Relaxed structures: amorphous Co64P14B11W11

A learned potential made each cell by melting and quenching, and DFT then relaxed it at 0 K.

A cell of the glass, with its volume free (B11Co63P14W11), relaxed in r2SCAN:
99
Lattice="10.2093 0 0 0 10.2093 0 0 0 10.2093" pbc="T T T"
Co 2.648 5.321 0.051
Co 5.45 9.188 0.235
B 1.127 6.829 0.279
Co 5.101 6.175 0.396
Co 0.29 4.805 0.492
Co 9.428 0.402 0.639
P 3.345 1.564 0.64
Co 7.838 8.673 0.73
Co 3.069 7.49 1.097
W 4.62 3.643 1.261
Co 8.231 4.993 1.332
Co 9.592 7.017 1.349
P 6.95 6.792 1.37
Co 5.362 1.174 1.479
Co 1.546 0.9 1.609
W 1.998 3.455 1.632
Co 1.143 8.755 1.599
Co 7.105 2.983 1.735
W 9.624 2.629 1.981
B 9.294 9.03 1.996
Co 7.64 0.727 2.114
P 6.018 9.409 2.224
P 3.654 5.752 2.345
Co 3.673 9.623 2.318
Co 1.396 6.094 2.401
B 9.87 5.022 2.515
Co 5.17 7.424 2.804
W 6.068 5.09 3.005
Co 9.655 0.395 3.283
W 3.512 1.703 3.253
Co 8.122 6.616 3.293
B 1.122 2.005 3.369
Co 5.769 2.642 3.483
Co 7.723 8.901 3.451
Co 2.59 7.968 3.572
B 8.011 2.032 3.671
Co 8.395 4.042 3.666
Co 0.916 3.999 3.811
W 0.116 8.088 3.835
Co 1.659 0.072 3.939
Co 3.643 4.13 3.896
Co 5.531 0.248 4.142
P 4.435 8.618 4.542
Co 9.842 5.792 4.675
Co 2.229 5.945 4.702
Co 7.806 0.463 5.033
B 5.414 4.157 5.031
W 9.823 2.096 5.241
Co 2.163 2.393 5.171
Co 4.713 6.129 5.241
Co 7.15 5.545 5.271
Co 7.022 2.864 5.432
Co 4.647 2.257 5.504
Co 8.549 7.713 5.537
Co 6.355 8.367 5.538
B 1.677 9.027 5.466
Co 3.329 0.185 5.718
Co 9.964 9.702 5.706
P 8.745 4.139 5.95
B 1.326 0.682 5.98
Co 3.19 7.963 6.181
Co 0.787 7.315 6.252
W 1.03 4.435 6.36
W 3.662 4.131 6.642
W 5.866 0.441 6.762
P 6.569 6.669 7.052
Co 8.953 6.006 7.171
P 2.43 6.189 7.211
Co 8.029 9.672 7.214
P 3.651 1.619 7.443
Co 7.873 1.952 7.371
Co 1.484 2.138 7.512
P 9.564 8.192 7.54
Co 7.192 4.473 7.608
Co 1.388 9.55 7.589
Co 5.614 2.745 7.928
Co 4.504 6.418 7.86
Co 3.841 9.489 7.93
Co 9.681 3.5 8.009
Co 6.08 8.47 8.114
Co 9.736 0.93 8.235
Co 0.63 5.86 8.617
Co 2.209 7.641 8.877
B 1.4 3.982 8.978
P 4.661 4.582 8.996
B 7.979 8.591 8.95
Co 3.131 3.054 9.18
Co 4.747 0.999 9.286
W 7.195 0.465 9.399
P 8.731 4.885 9.352
Co 7.519 6.662 9.422
P 4.265 7.842 9.419
Co 10.025 8.392 9.624
P 1.053 0.08 9.679
Co 0.649 2.323 9.889
Co 8.408 2.589 9.93
Co 6.578 4.246 9.907
B 6.23 2.325 10.164
Co 3.013 9.66 10.206

A cell of the glass, with its volume free (B11Co65P14W11), relaxed in r2SCAN:
101
Lattice="10.3128 0 0 0 10.3128 0 0 0 10.3128" pbc="T T T"
Co 5.066 2 0.206
Co 5.744 4.2 0.202
Co 5.629 6.617 0.228
Co 6.809 0.115 0.276
Co 3.366 0.08 0.437
P 3.077 8.118 0.561
Co 2.388 2.391 0.709
Co 9.195 6.074 0.91
W 7.632 7.994 0.93
W 9.344 10.241 1.077
Co 0.809 4.261 1.206
Co 3.357 4.63 1.208
W 1.301 6.675 1.246
Co 5.204 8.768 1.208
Co 1.289 9.234 1.453
Co 7.771 1.937 1.568
P 9.089 3.812 1.699
Co 7.214 5.166 1.901
B 5.147 5.346 1.855
W 5.179 0.779 2.169
Co 3.64 6.842 2.321
Co 10.281 2.108 2.519
Co 5.766 3.253 2.462
Co 9.687 8.053 2.494
Co 3.331 9.25 2.649
P 2.059 3.297 2.731
B 8.168 6.75 2.748
Co 7.168 9.704 2.68
Co 2.399 1.087 2.77
W 6.011 7.162 3.076
B 8.7 0.856 3.16
Co 9.652 5.492 3.168
Co 1.857 5.405 3.283
B 5.263 9.241 3.376
Co 0.303 10.233 3.473
P 4.062 2.343 3.619
Co 8.09 3.387 3.596
Co 1.664 7.801 3.629
W 4.245 4.765 3.863
Co 6.731 1.386 4.201
Co 0.529 3.745 4.397
Co 4.305 0.295 4.548
B 6.127 3.44 4.505
Co 6.759 5.282 4.525
Co 3.975 8.083 4.565
P 2.211 9.95 4.642
Co 8.305 7.319 4.664
Co 8.507 9.828 4.685
P 10.17 8.453 4.78
Co 9.28 1.868 4.908
B 5.26 6.595 5.172
Co 2.841 6.186 5.3
Co 0.432 6.366 5.259
W 6.303 8.862 5.334
W 8.893 4.747 5.547
Co 4.724 2.498 5.64
Co 2.595 3.679 5.796
P 0.785 2.279 6.047
Co 0.374 10.301 6.054
P 7.803 0.871 6.169
Co 7.146 3.169 6.26
Co 2.067 8.381 6.263
Co 2.834 0.991 6.496
W 4.996 4.748 6.49
Co 5.546 0.621 6.644
Co 6.806 6.627 6.625
B 8.754 6.789 6.576
Co 4.349 7.255 6.947
Co 0.612 4.36 7.038
Co 8.667 8.799 6.99
P 4.05 9.407 7.047
B 3.588 2.729 7.248
P 2.485 5.675 7.34
Co 0.097 6.784 7.576
Co 8.624 5.086 7.843
P 0.595 8.832 7.802
Co 6.308 8.761 7.839
W 9.085 2.66 7.955
Co 1.156 2.022 8.118
Co 7.431 0.721 8.212
Co 5.425 2.791 8.172
B 5.698 6.86 8.408
Co 6.504 5.003 8.512
Co 2.367 9.879 8.493
Co 9.959 0.198 8.768
Co 7.949 7.125 8.817
Co 3.305 1.789 8.934
Co 4.12 5.45 8.915
Co 5.062 0.206 8.955
Co 2.062 7.151 8.999
W 1.911 4.13 9.236
Co 4.308 8.288 9.16
P 8.197 9.299 9.244
Co 10.294 5.463 9.4
P 7.087 2.212 9.701
B 3.937 3.541 9.851
Co 10.113 8.019 9.943
Co 8.27 3.941 10.039
B 7.429 5.747 10.236
P 1.224 0.613 10.274
Co 10.136 2.304 10.284

A cell of the glass, with its volume free (B11Co63P14W11), relaxed in r2SCAN:
99
Lattice="10.248 0 0 0 10.248 0 0 0 10.248" pbc="T T T"
Co 3.455 3.178 0.026
W 0.983 2.834 0.16
Co 10.232 5.312 0.245
Co 7.579 5.488 0.25
W 4.894 7.354 0.257
Co 1.633 7.503 0.371
Co 4.851 1.277 0.515
P 4.281 5.085 0.597
Co 6.015 3.561 0.739
P 10.213 0.801 0.806
Co 9.285 7.286 0.901
Co 3.652 9.314 0.857
W 6.504 9.661 0.902
Co 2.682 1.184 1.236
Co 8.561 3.664 1.448
B 6.424 1.629 1.634
Co 2.602 4.856 1.928
Co 7.059 7.252 1.85
Co 1.559 9.502 1.993
Co 8.368 0.917 2.084
B 2.109 2.911 2.121
P 0.701 6.24 2.087
P 8.69 8.927 2.185
Co 4.264 3.12 2.412
Co 2.73 7.323 2.402
Co 4.925 5.884 2.485
Co 0.396 4.093 2.582
P 7.039 5.045 2.589
Co 0.579 1.621 2.665
P 5.215 8.14 2.73
Co 5.094 0.69 2.861
Co 6.839 2.758 3.127
Co 8.944 5.971 3.331
P 9.108 2.67 3.405
Co 0.108 8.018 3.402
Co 3.564 9.176 3.539
Co 7.025 9.301 3.475
Co 2.77 1.15 3.639
B 3.765 4.775 3.848
P 0.676 10.088 3.892
Co 2.251 3.353 4.106
Co 6.647 6.912 4.22
W 1.723 5.827 4.279
P 6.729 1.002 4.425
Co 5.732 4.629 4.362
B 2.095 8.052 4.359
Co 3.996 6.869 4.648
P 8.44 8.096 4.745
W 4.733 2.48 4.772
B 4.002 0.258 5.095
W 10.011 4.276 5.102
Co 5.371 8.886 5.146
Co 0.579 1.646 5.197
Co 8.155 2.565 5.387
Co 2.15 9.817 5.395
Co 7.8 5.346 5.633
Co 10.064 6.758 5.615
Co 10.076 9.262 5.806
Co 7.682 10.052 5.914
Co 3.669 4.505 5.955
B 1.674 3.382 6.077
Co 2.833 1.696 6.246
Co 5.616 6.092 6.246
Co 1.911 7.694 6.381
P 9.445 0.902 6.707
W 5.509 0.988 6.732
Co 6.168 3.685 6.681
Co 1.479 5.304 6.804
Co 3.79 9.409 6.985
B 8.264 3.949 7.079
B 4.273 2.842 7.197
Co 10.216 3.002 7.22
W 8.232 7.677 7.225
P 6.178 8.971 7.24
P 3.401 6.385 7.292
Co 9.479 5.477 7.509
Co 1.371 9.835 7.597
Co 7.781 2.043 7.653
Co 2.484 3.341 8.044
Co 5.227 7.328 8.128
B 9.565 9.387 8.092
Co 7.169 5.559 8.158
W 4.802 4.681 8.521
Co 7.587 10.047 8.488
Co 0.256 7.665 8.578
P 0.742 4.508 8.693
W 3.169 1.017 8.761
Co 9.851 1.096 8.836
Co 5.518 2.241 8.797
Co 2.93 8.226 8.8
B 6.88 3.704 8.974
Co 5.114 9.705 9.079
Co 8.875 3.71 9.197
B 8.821 6.528 9.182
Co 2.52 5.636 9.334
Co 7.195 7.763 9.632
Co 1.388 9.77 9.895
W 7.711 1.74 10.087
Co 9.041 9.437 10.239

A cell of the glass, with its volume free (B11Co65P14W11), relaxed in r2SCAN:
101
Lattice="10.2922 0 0 0 10.2922 0 0 0 10.2922" pbc="T T T"
B 0.994 2.969 0.094
W 6.931 0.889 0.255
W 3.171 9.238 0.257
Co 3.029 2.605 0.441
Co 5.527 3.048 0.354
B 10.221 10.009 0.5
W 7.337 7.952 0.827
B 7.691 5.489 1.066
W 9.871 4.439 1.19
Co 4.75 7.467 1.219
Co 9.926 7.937 1.186
Co 4.595 0.798 1.329
W 2.187 6.889 1.279
Co 4.086 4.933 1.448
B 2.59 0.794 1.676
Co 8.636 10.172 1.802
Co 0.693 2.033 1.904
P 8.777 2.152 2.038
Co 1.01 9.854 2.138
Co 6.026 9.514 2.3
Co 7.736 4.004 2.373
W 1.987 4.099 2.39
Co 6.181 5.996 2.45
Co 6.504 1.804 2.543
Co 3.999 2.597 2.624
Co 8.579 6.403 2.577
P 5.661 3.885 2.742
B 3.962 6.587 2.767
W 3.371 9.063 2.896
Co 0.512 5.813 3.066
P 0.89 7.922 3.103
P 7.166 7.878 3.283
Co 9.213 8.679 3.624
Co 4.729 0.548 3.9
Co 9.84 0.758 3.867
W 2.17 1.294 3.899
Co 4.282 5.044 3.98
Co 2.535 6.912 4.139
Co 5.142 7.506 4.161
Co 8.31 2.602 4.278
Co 0.375 3.009 4.323
B 2.969 3.502 4.327
Co 9.065 4.883 4.31
Co 6.711 4.581 4.618
P 6.625 1.367 4.695
Co 1.325 9.357 4.681
Co 6.853 9.475 4.745
Co 4.82 2.769 4.972
Co 1.522 4.82 5.032
Co 0.089 6.993 5.154
Co 7.967 7.037 5.3
P 4.523 9.222 5.394
P 5.47 5.937 5.781
Co 0.567 1.111 6.047
Co 2.395 2.691 5.985
W 9.44 9.2 5.973
Co 3.018 0.28 6.222
P 7.862 3.434 6.271
Co 3.603 4.843 6.303
Co 3.614 7.413 6.263
Co 8.065 0.938 6.353
Co 5.491 0.689 6.463
Co 9.66 4.739 6.483
P 1.71 6.528 6.469
B 0.637 3.181 6.618
Co 5.966 7.955 6.585
B 7.372 9.338 6.613
Co 5.819 4.021 6.905
P 4.209 2.426 7.031
Co 1.424 8.756 7.053
Co 1.65 4.669 7.602
Co 9.337 2.515 7.714
W 7.706 5.527 7.796
Co 10.215 6.743 7.788
Co 8.057 7.928 7.864
Co 4.927 6.076 7.989
Co 4.175 8.984 8.039
B 9.833 8.69 8.091
Co 0.034 0.351 8.214
Co 6.663 10.071 8.278
Co 6.837 2.287 8.352
Co 1.594 2.445 8.436
P 2.313 10.28 8.351
B 8.337 0.884 8.571
Co 2.453 6.937 8.607
Co 3.933 3.8 8.694
P 6.136 7.681 8.834
B 5.966 4.237 8.897
Co 10.036 4.31 8.984
W 4.456 1.119 9.067
Co 0.91 8.639 9.542
Co 8.745 9.466 9.69
Co 7.771 3.891 9.924
P 3.931 6.046 9.917
Co 8.683 6.315 9.861
P 0.521 6.385 9.885
Co 9.448 1.8 10.121
Co 2.038 4.744 10.066
Co 6.142 5.823 10.142
Co 1.474 0.803 10.226
Co 5.511 9.281 10.152
